Relaxed surfaces of HfCoAs (P4/nmm)

Miller indices refer to the conventional cell with roughly a = 3.7 Å, c = 6.3 Å. A slab's termination, or an adsorbate's site, needn't be the most stable one. Unless it was free, the lattice is the bulk crystal's, which may come from another functional.

A (001) slab (16 As, 16 Co and 16 Hf atoms), relaxed in r2SCAN:
48
Lattice="5.3632 0 0 0 10.6358 0 0 0 25.4237" pbc="T T F"
As 4.022 2.659 7.364
As 4.022 7.977 7.364
Hf 4.022 0 7.729
Hf 1.341 2.659 7.739
Hf 4.022 5.318 7.729
Hf 1.341 7.977 7.739
As 1.341 0 8.085
As 1.341 5.318 8.085
Co 2.715 1.353 9.551
Co 5.33 1.353 9.551
Co 2.715 3.965 9.551
Co 5.33 3.965 9.551
Co 2.715 6.671 9.551
Co 5.33 6.671 9.551
Co 2.715 9.282 9.551
Co 5.33 9.282 9.551
As 4.022 0 11.091
As 1.341 2.659 11.063
As 4.022 5.318 11.091
As 1.341 7.977 11.063
Hf 1.341 0 11.576
Hf 4.022 2.659 11.6
Hf 1.341 5.318 11.576
Hf 4.022 7.977 11.6
Hf 4.022 0 13.848
Hf 1.341 2.659 13.824
Hf 4.022 5.318 13.848
Hf 1.341 7.977 13.824
As 1.341 0 14.332
As 1.341 5.318 14.332
As 4.022 2.659 14.361
As 4.022 7.977 14.361
Co 0.033 1.353 15.872
Co 2.649 1.353 15.872
Co 0.033 3.965 15.872
Co 2.649 3.965 15.872
Co 0.033 6.671 15.872
Co 2.649 6.671 15.872
Co 0.033 9.282 15.872
Co 2.649 9.282 15.872
As 4.022 0 17.339
As 4.022 5.318 17.339
Hf 1.341 0 17.695
Hf 4.022 2.659 17.685
Hf 1.341 5.318 17.695
Hf 4.022 7.977 17.685
As 1.341 2.659 18.06
As 1.341 7.977 18.06

A (001) slab with H added as an adsorbate (16 As, 16 Co, 1 H and 16 Hf atoms, net moment 3.8 μB), relaxed in r2SCAN with the first 32 atoms held:
49
Lattice="5.3632 0 0 0 10.6358 0 0 0 25.4237" pbc="T T F"
As 4.022 2.659 6.114
As 4.022 7.977 6.114
Hf 4.022 0 6.479
Hf 1.341 2.659 6.489
Hf 4.022 5.318 6.479
Hf 1.341 7.977 6.489
As 1.341 0 6.835
As 1.341 5.318 6.835
Co 2.714 1.353 8.302
Co 5.33 1.353 8.302
Co 2.714 3.965 8.302
Co 5.33 3.965 8.302
Co 2.714 6.671 8.302
Co 5.33 6.671 8.302
Co 2.714 9.283 8.302
Co 5.33 9.283 8.302
As 4.022 0 9.841
As 1.341 2.659 9.813
As 4.022 5.318 9.841
As 1.341 7.977 9.813
Hf 1.341 0 10.326
Hf 4.022 2.659 10.35
Hf 1.341 5.318 10.326
Hf 4.022 7.977 10.35
Hf 4.022 0 12.598
Hf 1.341 2.659 12.574
Hf 4.022 5.318 12.598
Hf 1.341 7.977 12.574
As 1.341 0 13.082
As 4.022 2.659 13.11
As 1.341 5.318 13.082
As 4.022 7.977 13.11
Co 0.016 1.318 14.632
Co 2.666 1.318 14.632
Co 0.016 4 14.633
Co 2.666 4 14.633
Co 0.023 6.694 14.591
Co 2.659 6.694 14.591
Co 0.022 9.261 14.589
Co 2.66 9.261 14.589
As 4.022 5.363 16.063
As 4.022 10.592 16.063
As 1.341 2.658 16.156
Hf 4.022 2.66 16.547
Hf 1.341 5.747 16.47
Hf 1.341 10.207 16.469
Hf 4.022 7.977 16.601
As 1.341 7.976 17.917
H 4.022 2.658 18.405

A (001) slab (16 As, 16 Co and 16 Hf atoms, net moment 3.2 μB), relaxed in r2SCAN with the first 32 atoms held:
48
Lattice="5.3632 0 0 0 10.6358 0 0 0 25.4237" pbc="T T F"
As 4.022 2.659 6.114
As 4.022 7.977 6.114
Hf 4.022 0 6.479
Hf 1.341 2.659 6.489
Hf 4.022 5.318 6.479
Hf 1.341 7.977 6.489
As 1.341 0 6.835
As 1.341 5.318 6.835
Co 2.714 1.353 8.302
Co 5.33 1.353 8.302
Co 2.714 3.965 8.302
Co 5.33 3.965 8.302
Co 2.714 6.671 8.302
Co 5.33 6.671 8.302
Co 2.714 9.283 8.302
Co 5.33 9.283 8.302
As 4.022 0 9.841
As 1.341 2.659 9.813
As 4.022 5.318 9.841
As 1.341 7.977 9.813
Hf 1.341 0 10.326
Hf 4.022 2.659 10.35
Hf 1.341 5.318 10.326
Hf 4.022 7.977 10.35
Hf 4.022 0 12.598
Hf 1.341 2.659 12.574
Hf 4.022 5.318 12.598
Hf 1.341 7.977 12.574
As 1.341 0 13.082
As 4.022 2.659 13.11
As 1.341 5.318 13.082
As 4.022 7.977 13.11
Co 0.021 6.694 14.602
Co 2.66 6.694 14.602
Co 0.021 9.26 14.602
Co 2.66 9.26 14.602
Co 0.013 1.333 14.66
Co 2.669 1.333 14.66
Co 0.013 3.985 14.66
Co 2.669 3.985 14.66
As 4.022 5.371 16.093
As 4.022 10.583 16.094
As 1.341 2.659 16.238
Hf 4.022 2.659 16.397
Hf 1.341 5.779 16.471
Hf 1.341 10.175 16.471
Hf 4.022 7.977 16.609
As 1.341 7.977 17.967

A (001) slab with OH added as an adsorbate (16 As, 16 Co, 1 H, 16 Hf and 1 O atoms), relaxed in r2SCAN with the first 32 atoms held:
50
Lattice="5.3632 0 0 0 10.6358 0 0 0 25.4237" pbc="T T F"
As 4.022 2.659 6.114
As 4.022 7.977 6.114
Hf 4.022 0 6.479
Hf 1.341 2.659 6.489
Hf 4.022 5.318 6.479
Hf 1.341 7.977 6.489
As 1.341 0 6.835
As 1.341 5.318 6.835
Co 2.714 1.353 8.302
Co 5.33 1.353 8.302
Co 2.714 3.965 8.302
Co 5.33 3.965 8.302
Co 2.714 6.671 8.302
Co 5.33 6.671 8.302
Co 2.714 9.283 8.302
Co 5.33 9.283 8.302
As 4.022 0 9.841
As 1.341 2.659 9.813
As 4.022 5.318 9.841
As 1.341 7.977 9.813
Hf 1.341 0 10.326
Hf 4.022 2.659 10.35
Hf 1.341 5.318 10.326
Hf 4.022 7.977 10.35
Hf 4.022 0 12.598
Hf 1.341 2.659 12.574
Hf 4.022 5.318 12.598
Hf 1.341 7.977 12.574
As 1.341 0 13.082
As 4.022 2.659 13.11
As 1.341 5.318 13.082
As 4.022 7.977 13.11
Co 0.003 1.34 14.646
Co 2.681 1.342 14.649
Co 2.696 4.034 14.599
Co 5.347 4.035 14.6
Co 2.696 6.599 14.598
Co 5.347 6.599 14.6
Co 0.002 9.294 14.647
Co 2.681 9.293 14.651
As 4.023 0.001 16.145
As 1.34 2.701 16.089
As 1.34 7.933 16.088
Hf 4.023 3.104 16.468
Hf 4.022 7.531 16.466
Hf 1.335 5.318 16.62
Hf 1.333 10.634 16.649
As 4.027 5.317 17.945
O 1.351 0.007 18.574
H 1.047 10.618 19.477

A (001) slab (16 As, 16 Co and 16 Hf atoms), relaxed in r2SCAN with the first 32 atoms held:
48
Lattice="5.3632 0 0 0 10.6358 0 0 0 25.4237" pbc="T T F"
As 4.022 2.659 6.114
As 4.022 7.977 6.114
Hf 4.022 0 6.479
Hf 1.341 2.659 6.489
Hf 4.022 5.318 6.479
Hf 1.341 7.977 6.489
As 1.341 0 6.835
As 1.341 5.318 6.835
Co 2.714 1.353 8.302
Co 5.33 1.353 8.302
Co 2.714 3.965 8.302
Co 5.33 3.965 8.302
Co 2.714 6.671 8.302
Co 5.33 6.671 8.302
Co 2.714 9.283 8.302
Co 5.33 9.283 8.302
As 4.022 0 9.841
As 1.341 2.659 9.813
As 4.022 5.318 9.841
As 1.341 7.977 9.813
Hf 1.341 0 10.326
Hf 4.022 2.659 10.35
Hf 1.341 5.318 10.326
Hf 4.022 7.977 10.35
Hf 4.022 0 12.598
Hf 1.341 2.659 12.574
Hf 4.022 5.318 12.598
Hf 1.341 7.977 12.574
As 1.341 0 13.082
As 4.022 2.659 13.11
As 1.341 5.318 13.082
As 4.022 7.977 13.11
Co 2.701 4.032 14.613
Co 5.348 4.03 14.613
Co 2.701 6.602 14.612
Co 5.348 6.604 14.612
Co 0.001 1.328 14.657
Co 2.685 1.325 14.657
Co 0 9.306 14.658
Co 2.685 9.31 14.659
As 1.345 2.706 16.112
As 1.345 7.927 16.111
As 4.028 0.001 16.252
Hf 1.346 10.634 16.425
Hf 4.024 3.1 16.488
Hf 4.024 7.534 16.487
Hf 1.34 5.318 16.627
As 4.041 5.317 17.963

A (001) slab with OH added as an adsorbate (16 As, 16 Co, 1 H, 16 Hf and 1 O atoms, net moment 3.7 μB), relaxed in r2SCAN with the first 32 atoms held:
50
Lattice="5.3632 0 0 0 10.6358 0 0 0 25.4237" pbc="T T F"
As 4.022 2.659 6.114
As 4.022 7.977 6.114
Hf 4.022 0 6.479
Hf 1.341 2.659 6.489
Hf 4.022 5.318 6.479
Hf 1.341 7.977 6.489
As 1.341 0 6.835
As 1.341 5.318 6.835
Co 2.714 1.353 8.302
Co 5.33 1.353 8.302
Co 2.714 3.965 8.302
Co 5.33 3.965 8.302
Co 2.714 6.671 8.302
Co 5.33 6.671 8.302
Co 2.714 9.283 8.302
Co 5.33 9.283 8.302
As 4.022 0 9.841
As 1.341 2.659 9.813
As 4.022 5.318 9.841
As 1.341 7.977 9.813
Hf 1.341 0 10.326
Hf 4.022 2.659 10.35
Hf 1.341 5.318 10.326
Hf 4.022 7.977 10.35
Hf 4.022 0 12.598
Hf 1.341 2.659 12.574
Hf 4.022 5.318 12.598
Hf 1.341 7.977 12.574
As 1.341 0 13.082
As 4.022 2.659 13.11
As 1.341 5.318 13.082
As 4.022 7.977 13.11
Co 0.012 1.315 14.636
Co 2.67 1.316 14.633
Co 0.012 4.003 14.635
Co 2.671 4.001 14.633
Co 0.021 6.696 14.584
Co 2.66 6.696 14.584
Co 0.021 9.258 14.584
Co 2.66 9.258 14.584
As 1.338 2.659 16.136
As 4.021 5.363 16.06
As 4.021 10.591 16.06
Hf 1.34 5.757 16.454
Hf 1.34 10.196 16.454
Hf 4.011 2.66 16.616
Hf 4.021 7.977 16.593
As 1.341 7.976 17.928
O 4.037 2.662 18.542
H 3.715 2.67 19.439
